Relaxed structures from a DFT study of Mo substituting for Ni at the Σ3 (112)[1-10] symmetric tilt grain boundary in CsCl-type NiAl

They can include metastable forms and reference structures, such as a clean host or a free molecule. Learned potentials proposed many of the starting structures, and made any amorphous part.

A bicrystal and its third vector (Al88MoNi87), relaxed in r2SCAN:
176
Lattice="8.0999 4.9602 0.0001 -8.0999 4.9602 0.0001 0 0.0005 26.0222" pbc="T T T"
Al -1.013 0.855 0
Ni -5.061 3.34 0
Ni -1.014 3.34 0
Ni 3.038 3.34 0
Al -5.064 5.815 0
Al -1.012 5.815 0
Al 3.037 5.815 0
Ni -1.013 8.3 0
Al -3.038 2.497 1.302
Al 1.012 2.499 1.305
Ni -7.09 4.946 1.262
Ni -3.038 4.946 1.261
Ni 1.015 4.946 1.262
Ni 5.062 4.944 1.261
Al -3.038 7.459 1.307
Al 1.013 7.459 1.305
Ni -1.013 1.664 2.355
Al -5.065 4.155 2.38
Al -1.011 4.155 2.38
Al 3.038 4.155 2.387
Ni -5.064 6.623 2.355
Ni -1.012 6.623 2.355
Ni 3.038 6.624 2.355
Al -1.013 9.115 2.387
Al 1.01 0.847 3.564
Ni -3.038 3.343 3.569
Ni 1.012 3.344 3.582
Ni 5.062 3.342 3.588
Al -3.038 5.807 3.559
Al 1.014 5.807 3.564
Al 5.062 5.804 3.561
Ni 1.013 8.304 3.582
Al -1.014 2.502 4.725
Al 3.034 2.503 4.729
Ni -5.062 4.99 4.727
Ni -1.014 4.99 4.727
Ni 3.039 4.987 4.742
Ni 7.086 4.987 4.742
Al -1.01 7.463 4.729
Al 3.038 7.463 4.725
Ni 1.006 1.688 5.891
Al -3.038 4.151 5.897
Al 1.01 4.158 5.915
Al 5.062 4.155 5.922
Ni -3.038 6.641 5.883
Ni 1.019 6.648 5.891
Ni 5.062 6.642 5.876
Al 1.014 9.118 5.915
Al -1.019 0.826 7.076
Ni -5.055 3.299 7.091
Ni -1.021 3.299 7.091
Ni 3.033 3.302 7.097
Al -5.066 5.788 7.06
Al -1.009 5.788 7.06
Al 3.043 5.786 7.076
Ni -1.009 8.262 7.097
Al -3.038 2.461 8.245
Ni -3.038 4.935 8.218
Ni -7.087 4.966 8.249
Ni 1.011 4.966 8.249
Al -3.038 7.433 8.248
Al 1.002 2.49 8.259
Ni 5.062 4.928 8.281
Al 1.023 7.45 8.259
Ni -1.017 1.636 9.413
Al -5.065 4.131 9.412
Al -1.01 4.131 9.412
Al 3.024 4.133 9.431
Ni -5.082 6.602 9.382
Ni -0.994 6.602 9.382
Ni 3.041 6.596 9.413
Al -1 9.094 9.431
Al -3.038 5.768 10.515
Al 1.015 0.833 10.606
Ni -3.038 3.282 10.596
Ni 5.062 3.308 10.625
Al 1.01 5.793 10.606
Al 5.062 5.769 10.608
Ni 0.986 3.335 10.663
Ni 1.038 8.295 10.663
Al -1.02 2.469 11.695
Al 2.997 2.496 11.689
Ni -5.051 4.971 11.727
Ni -1.024 4.971 11.727
Ni 3.027 5.006 11.739
Ni 7.097 5.006 11.739
Al 3.045 7.429 11.695
Al -0.973 7.456 11.689
Ni 0.977 1.631 13.011
Al -3.038 3.981 13.011
Al 0.992 4.13 13.011
Al 5.062 4.108 13.011
Mo -3.038 6.485 13.011
Ni 5.062 6.539 13.011
Ni 1.048 6.591 13.011
Al 1.032 9.09 13.011
Al -1.02 2.47 14.327
Al 2.997 2.497 14.332
Ni -5.051 4.972 14.294
Ni -1.024 4.972 14.294
Ni 3.027 5.008 14.282
Ni 7.097 5.008 14.282
Al 3.045 7.431 14.327
Al -0.973 7.457 14.332
Al 1.015 0.834 15.416
Ni -3.038 3.283 15.426
Ni 0.986 3.336 15.359
Ni 5.062 3.308 15.396
Al 1.01 5.794 15.416
Al 5.062 5.77 15.413
Ni 1.038 8.296 15.359
Al -3.038 5.768 15.507
Ni -1.017 1.637 16.609
Al -5.065 4.132 16.609
Al -1.01 4.132 16.609
Al 3.024 4.135 16.59
Ni -5.082 6.604 16.639
Ni -0.994 6.604 16.639
Ni 3.041 6.597 16.609
Al -1 9.095 16.591
Ni 5.062 4.929 17.741
Al -3.038 2.462 17.776
Al 1.002 2.491 17.762
Ni -3.038 4.936 17.804
Ni -7.087 4.966 17.772
Ni 1.011 4.966 17.772
Al -3.038 7.434 17.773
Al 1.023 7.451 17.762
Al -1.019 0.827 18.945
Ni -5.055 3.3 18.93
Ni -1.021 3.3 18.93
Ni 3.033 3.303 18.924
Al 3.043 5.788 18.945
Ni -1.009 8.263 18.924
Al -5.066 5.789 18.961
Al -1.009 5.789 18.961
Ni 1.006 1.689 20.131
Al -3.038 4.152 20.124
Al 1.01 4.159 20.107
Al 5.062 4.156 20.099
Ni -3.038 6.642 20.139
Ni 1.019 6.649 20.131
Ni 5.062 6.643 20.145
Al 1.014 9.119 20.107
Al -1.014 2.503 21.297
Al 3.034 2.504 21.293
Ni -5.062 4.991 21.294
Ni -1.014 4.991 21.294
Ni 3.039 4.988 21.279
Ni 7.086 4.988 21.279
Al -1.01 7.464 21.293
Al 3.038 7.464 21.297
Ni 1.012 3.345 22.439
Ni 5.062 3.343 22.433
Ni 1.013 8.305 22.439
Al 1.01 0.848 22.457
Ni -3.038 3.344 22.452
Al -3.038 5.808 22.463
Al 1.014 5.808 22.457
Al 5.062 5.805 22.46
Al -5.065 4.156 23.641
Al -1.011 4.156 23.641
Al 3.038 4.156 23.635
Al -1.013 9.116 23.635
Ni -1.013 1.665 23.666
Ni -5.064 6.624 23.666
Ni -1.012 6.624 23.666
Ni 3.038 6.625 23.666
Al -3.038 2.498 24.719
Al 1.012 2.5 24.716
Al -3.038 7.46 24.715
Al 1.013 7.461 24.716
Ni -7.09 4.947 24.759
Ni -3.038 4.947 24.76
Ni 1.015 4.947 24.759
Ni 5.062 4.945 24.761

A bicrystal and its third vector (Al44MoNi43), relaxed in r2SCAN:
88
Lattice="4.05 4.9602 0.0001 -4.05 4.9602 0.0001 0 0.0005 26.0678" pbc="T T T"
Ni -1.013 3.324 0.001
Al -1.014 5.8 0.002
Al 3.039 5.8 0.001
Ni -1.012 8.284 0.002
Al 1.012 2.486 1.307
Ni -3.038 4.931 1.264
Ni 1.012 4.934 1.261
Al 1.012 7.445 1.306
Ni -1.012 1.651 2.357
Al -1.012 4.142 2.384
Al 3.036 4.142 2.384
Ni -1.014 6.611 2.357
Ni 1.012 3.331 3.582
Al -3.038 5.796 3.565
Al 1.012 5.797 3.562
Ni 1.012 8.296 3.578
Al -1.012 2.494 4.726
Ni -1.009 4.98 4.734
Ni 3.034 4.98 4.734
Al -1.013 7.454 4.726
Ni 1.013 1.68 5.89
Al -3.038 4.152 5.908
Al 1.012 4.152 5.916
Ni 1.013 6.642 5.881
Ni -1.013 3.302 7.088
Al -1.009 5.786 7.066
Al 3.034 5.786 7.066
Ni -1.013 8.262 7.088
Ni -3.038 4.954 8.237
Al 1.012 7.44 8.243
Al 1.012 2.481 8.254
Ni 1.013 4.937 8.263
Ni -1.034 1.643 9.389
Al -1.012 4.131 9.419
Al 3.037 4.131 9.419
Ni -0.991 6.603 9.39
Al -3.037 5.789 10.525
Al 1.013 5.781 10.613
Ni 1.013 8.252 10.621
Ni 1.012 3.35 10.661
Al -1.038 2.486 11.699
Ni -1.035 4.985 11.738
Ni 3.061 4.985 11.737
Al -0.987 7.446 11.699
Mo 1.013 1.523 13.036
Al -3.037 3.982 13.035
Al 1.013 4.113 13.034
Ni 1.012 6.53 13.035
Ni -1.035 4.983 14.334
Ni 3.061 4.983 14.334
Al -1.038 2.484 14.371
Al -0.987 7.444 14.372
Ni 1.012 3.35 15.409
Ni 1.013 8.251 15.45
Al -3.037 5.788 15.546
Al 1.013 5.78 15.457
Ni -1.034 1.641 16.681
Al -1.012 4.13 16.652
Al 3.037 4.13 16.652
Ni -0.991 6.602 16.681
Al 1.012 2.48 17.816
Ni 1.012 4.936 17.807
Ni -3.038 4.953 17.834
Al 1.012 7.438 17.828
Ni -1.013 3.3 18.982
Al -1.009 5.785 19.004
Al 3.034 5.785 19.004
Ni -1.013 8.26 18.983
Ni 1.012 1.678 20.18
Al -3.038 4.15 20.163
Al 1.012 4.15 20.155
Ni 1.012 6.641 20.189
Al -1.012 2.493 21.344
Ni -1.009 4.978 21.337
Ni 3.033 4.978 21.337
Al -1.013 7.453 21.344
Ni 1.012 3.33 22.489
Al -3.038 5.795 22.505
Al 1.012 5.796 22.508
Ni 1.012 8.295 22.492
Ni -1.011 1.65 23.713
Al -1.012 4.142 23.686
Al 3.036 4.142 23.686
Ni -1.014 6.61 23.713
Al 1.012 2.485 24.763
Ni -3.038 4.931 24.807
Ni 1.012 4.933 24.81
Al 1.012 7.444 24.764

A bicrystal and its third vector (Al22MoNi21), relaxed in r2SCAN:
44
Lattice="4.05 0 0 0 4.9602 0.0006 0 0.003 26.1926" pbc="T T T"
Al 3.038 0.847 -0.001
Ni 3.038 3.332 -0.001
Al 1.013 2.497 1.304
Ni 1.013 4.945 1.263
Ni 3.038 1.66 2.357
Al 3.038 4.152 2.381
Al 1.013 0.847 3.562
Ni 1.013 3.342 3.578
Ni 3.038 0.028 4.73
Al 3.038 2.505 4.722
Ni 1.013 1.7 5.879
Al 1.013 4.169 5.909
Al 3.038 0.844 7.057
Ni 3.038 3.327 7.08
Ni 1.013 0.002 8.25
Al 1.013 2.5 8.247
Ni 3.038 1.649 9.36
Al 3.038 4.137 9.422
Al 1.013 0.829 10.542
Ni 1.013 3.327 10.678
Al 3.038 2.492 11.698
Ni 3.038 0.017 11.775
Mo 1.013 1.42 13.096
Al 1.013 3.925 13.097
Ni 3.038 0.015 14.418
Al 3.038 2.489 14.495
Ni 1.013 3.324 15.516
Al 1.013 0.825 15.65
Ni 3.038 1.645 16.832
Al 3.038 4.132 16.771
Al 1.013 2.495 17.946
Ni 1.012 4.957 17.942
Al 3.038 0.839 19.135
Ni 3.038 3.321 19.112
Ni 1.013 1.694 20.313
Al 1.013 4.163 20.284
Ni 3.038 0.023 21.463
Al 3.038 2.499 21.469
Al 1.013 0.84 22.631
Ni 1.013 3.335 22.615
Ni 3.038 1.654 23.832
Al 3.038 4.146 23.812
Al 1.013 2.487 24.888
Ni 1.012 4.933 24.933
